Relaxed surfaces of LaCu4Si2 (Cmmm)

Miller indices refer to the conventional cell with roughly a = 4.2 Å, b = 12.7 Å, c = 4.2 Å. A slab's termination, or an adsorbate's site, needn't be the most stable one. Unless it was free, the lattice is the bulk crystal's, which may come from another functional.

A (041) slab with NH added as an adsorbate (24 Cu, 1 H, 6 La, 1 N and 12 Si atoms), relaxed in RPBE with the first 22 atoms held:
44
Lattice="8.3848 0 0 -2.0962 10.5986 0 0 0 22.1047" pbc="T T F"
Cu 0 2.431 6.94
Cu 4.192 2.431 6.94
Cu 2.096 10.507 6.875
Cu 6.289 10.507 6.875
Si 0 4.829 7.216
Si 4.192 4.829 7.216
La 2.096 7.138 7.24
La 6.289 7.138 7.24
Si 0 9.478 7.356
Si 4.192 9.478 7.356
Cu 2.096 3.845 7.729
Cu 6.289 3.845 7.729
Cu 2.096 1.265 7.821
Cu 6.289 1.265 7.821
Cu 0 3.29 9.282
Cu 4.192 3.29 9.282
Cu 0 5.885 9.398
Cu 4.192 5.885 9.398
Si 0 8.262 9.494
Si 4.192 8.262 9.494
La 0 0 9.802
La 4.192 0 9.802
Si 6.291 2.339 10.12
Si 2.097 2.362 10.131
Cu 6.289 4.704 10.223
Cu 2.095 4.742 10.251
Cu 2.095 7.336 10.264
Cu 6.289 7.312 10.306
Cu -0.014 6.761 11.838
Cu 4.201 6.786 11.837
Cu -0.011 9.301 11.786
Cu 4.203 9.344 11.807
Si 2.093 1.046 12.203
Si 6.292 1.121 12.265
La 0.076 3.451 12.445
La 4.114 3.451 12.444
Si 6.284 5.764 12.384
Si 2.099 5.869 12.403
Cu 2.101 8.209 12.637
Cu -0.007 0.092 12.727
Cu 4.199 0.112 12.72
Cu 6.286 8.16 12.663
N 2.099 4.526 13.564
H 2.1 4.809 14.551

A (041) slab with NH added as an adsorbate (24 Cu, 1 H, 6 La, 1 N and 12 Si atoms), relaxed in RPBE with the first 22 atoms held:
44
Lattice="8.3848 0 0 -2.0962 10.5986 0 0 0 22.1047" pbc="T T F"
Cu 0 2.431 6.94
Cu 4.192 2.431 6.94
Cu 2.096 10.507 6.875
Cu 6.289 10.507 6.875
Si 0 4.829 7.216
Si 4.192 4.829 7.216
La 2.096 7.138 7.24
La 6.289 7.138 7.24
Si 0 9.478 7.356
Si 4.192 9.478 7.356
Cu 2.096 3.845 7.729
Cu 6.289 3.845 7.729
Cu 2.096 1.265 7.821
Cu 6.289 1.265 7.821
Cu 0 3.29 9.282
Cu 4.192 3.29 9.282
Cu 0 5.885 9.398
Cu 4.192 5.885 9.398
Si 0 8.262 9.494
Si 4.192 8.262 9.494
La 0 0 9.802
La 4.192 0 9.802
Si 2.097 2.327 10.101
Si 6.29 2.333 10.117
Cu 2.095 4.697 10.201
Cu 6.288 4.707 10.196
Cu 2.095 7.321 10.321
Cu 6.29 7.313 10.33
Cu 4.195 9.253 11.792
Cu -0.018 6.704 11.897
Cu 4.204 6.714 11.884
Cu -0.008 9.249 11.856
Si 2.095 0.986 12.179
Si 6.294 1.087 12.248
Si 2.1 5.77 12.34
La 0.081 3.393 12.429
La 4.108 3.384 12.428
Si 6.279 5.697 12.383
Cu 2.092 8.105 12.704
Cu 6.293 8.067 12.719
Cu 2.144 10.579 12.672
Cu 6.242 10.555 12.677
N 2.084 2.258 13.464
H 2.086 1.883 14.42

A (041) slab with NH2 added as an adsorbate (24 Cu, 2 H, 6 La, 1 N and 12 Si atoms), relaxed in RPBE with the first 22 atoms held:
45
Lattice="8.3848 0 0 -2.0962 10.5986 0 0 0 22.1047" pbc="T T F"
Cu 0 2.431 6.94
Cu 4.192 2.431 6.94
Cu 2.096 10.507 6.875
Cu 6.289 10.507 6.875
Si 0 4.829 7.216
Si 4.192 4.829 7.216
La 2.096 7.138 7.24
La 6.289 7.138 7.24
Si 0 9.478 7.356
Si 4.192 9.478 7.356
Cu 2.096 3.845 7.729
Cu 6.289 3.845 7.729
Cu 2.096 1.265 7.821
Cu 6.289 1.265 7.821
Cu 0 3.29 9.282
Cu 4.192 3.29 9.282
Cu 0 5.885 9.398
Cu 4.192 5.885 9.398
Si 0 8.262 9.494
Si 4.192 8.262 9.494
La 0 0 9.802
La 4.192 0 9.802
Si 2.1 2.34 10.117
Si 6.29 2.339 10.148
Cu 2.091 4.696 10.191
Cu 6.29 4.7 10.24
Cu 2.092 7.34 10.274
Cu 6.291 7.312 10.321
Cu -0.023 9.245 11.766
Cu 4.204 9.341 11.817
Cu -0.042 6.725 11.88
Cu 4.213 6.777 11.868
Si 2.09 0.976 12.121
Si 2.093 5.87 12.246
Si 6.292 1.134 12.288
Si 6.267 5.732 12.401
La 0.155 3.429 12.591
La 4.03 3.434 12.589
Cu 2.1 8.203 12.639
Cu -0.009 0.062 12.737
Cu 4.2 0.1 12.73
Cu 6.276 8.136 12.689
N 2.093 3.406 14.282
H 2.095 2.57 14.877
H 2.091 4.214 14.916

A (041) slab with NH2 added as an adsorbate (24 Cu, 2 H, 6 La, 1 N and 12 Si atoms), relaxed in RPBE with the first 22 atoms held:
45
Lattice="8.3848 0 0 -2.0962 10.5986 0 0 0 22.1047" pbc="T T F"
Cu 0 2.431 6.94
Cu 4.192 2.431 6.94
Cu 2.096 10.507 6.875
Cu 6.289 10.507 6.875
Si 0 4.829 7.216
Si 4.192 4.829 7.216
La 2.096 7.138 7.24
La 6.289 7.138 7.24
Si 0 9.478 7.356
Si 4.192 9.478 7.356
Cu 2.096 3.845 7.729
Cu 6.289 3.845 7.729
Cu 2.096 1.265 7.821
Cu 6.289 1.265 7.821
Cu 0 3.29 9.282
Cu 4.192 3.29 9.282
Cu 0 5.885 9.398
Cu 4.192 5.885 9.398
Si 0 8.262 9.494
Si 4.192 8.262 9.494
La 0 0 9.802
La 4.192 0 9.802
Si 2.094 2.33 10.107
Si 6.295 2.332 10.105
Cu 2.096 4.719 10.177
Cu 6.286 4.712 10.204
Cu 6.288 7.319 10.338
Cu 2.096 7.379 10.444
Cu -0.041 9.274 11.744
Cu 4.227 9.276 11.744
Cu -0.015 6.71 11.881
Cu 4.2 6.714 11.879
Si 2.11 1.06 12.214
Si 6.271 1.056 12.213
La -0.002 3.405 12.343
La 4.188 3.394 12.351
Si 2.094 5.742 12.351
Si 6.283 5.719 12.394
Cu 0 0.063 12.724
Cu 6.286 8.119 12.709
Cu 4.19 0.154 12.983
Cu 2.097 8.01 13.002
N 2.088 9.371 14.405
H 1.26 9.348 15.001
H 2.911 9.351 15.007

A (041) slab with NH2 added as an adsorbate (24 Cu, 2 H, 6 La, 1 N and 12 Si atoms), relaxed in RPBE with the first 22 atoms held:
45
Lattice="8.3848 0 0 -2.0962 10.5986 0 0 0 22.1047" pbc="T T F"
Cu 0 2.431 6.94
Cu 4.192 2.431 6.94
Cu 2.096 10.507 6.875
Cu 6.289 10.507 6.875
Si 0 4.829 7.216
Si 4.192 4.829 7.216
La 2.096 7.138 7.24
La 6.289 7.138 7.24
Si 0 9.478 7.356
Si 4.192 9.478 7.356
Cu 2.096 3.845 7.729
Cu 6.289 3.845 7.729
Cu 2.096 1.265 7.821
Cu 6.289 1.265 7.821
Cu 0 3.29 9.282
Cu 4.192 3.29 9.282
Cu 0 5.885 9.398
Cu 4.192 5.885 9.398
Si 0 8.262 9.494
Si 4.192 8.262 9.494
La 0 0 9.802
La 4.192 0 9.802
Si 6.296 2.331 10.1
Si 2.097 2.353 10.116
Cu 6.296 4.714 10.203
Cu 2.105 7.343 10.261
Cu 6.271 7.314 10.329
Cu 2.077 4.727 10.363
Cu 0.006 6.762 11.802
Cu -0.007 9.326 11.798
Cu 4.218 9.301 11.795
Cu 4.192 6.716 11.955
Si 2.106 1.1 12.247
Si 6.305 1.085 12.237
La 4.254 3.396 12.305
La 0.014 3.421 12.41
Si 6.312 5.751 12.388
Si 2.083 5.85 12.499
Cu 2.102 8.208 12.622
Cu 0.013 0.073 12.722
Cu 4.204 0.104 12.721
Cu 6.303 8.144 12.685
N 1.53 4.949 14.058
H 0.941 5.566 14.626
H 2.279 4.632 14.681

A (041) slab (24 Cu, 6 La and 12 Si atoms), relaxed in RPBE with the first 22 atoms held:
42
Lattice="8.3848 0 0 -2.0962 10.5986 0 0 0 22.1047" pbc="T T F"
Cu 0 2.431 6.94
Cu 4.192 2.431 6.94
Cu 2.096 10.507 6.875
Cu 6.289 10.507 6.875
Si 0 4.829 7.216
Si 4.192 4.829 7.216
La 2.096 7.138 7.24
La 6.289 7.138 7.24
Si 0 9.478 7.356
Si 4.192 9.478 7.356
Cu 2.096 3.845 7.729
Cu 6.289 3.845 7.729
Cu 2.096 1.265 7.821
Cu 6.289 1.265 7.821
Cu 0 3.29 9.282
Cu 4.192 3.29 9.282
Cu 0 5.885 9.398
Cu 4.192 5.885 9.398
Si 0 8.262 9.494
Si 4.192 8.262 9.494
La 0 0 9.802
La 4.192 0 9.802
Si 2.097 2.337 10.121
Si 6.29 2.337 10.121
Cu 2.096 4.714 10.206
Cu 6.288 4.714 10.205
Cu 2.096 7.313 10.322
Cu 6.289 7.313 10.322
Cu -0.002 9.324 11.798
Cu 4.19 9.324 11.798
Cu -0.004 6.749 11.877
Cu 4.189 6.75 11.876
Si 2.093 1.107 12.26
Si 6.284 1.108 12.261
La -0.003 3.45 12.358
La 4.189 3.45 12.359
Si 2.094 5.766 12.39
Si 6.285 5.765 12.389
Cu -0.004 0.093 12.728
Cu 4.189 0.093 12.734
Cu 2.094 8.166 12.666
Cu 6.287 8.165 12.668
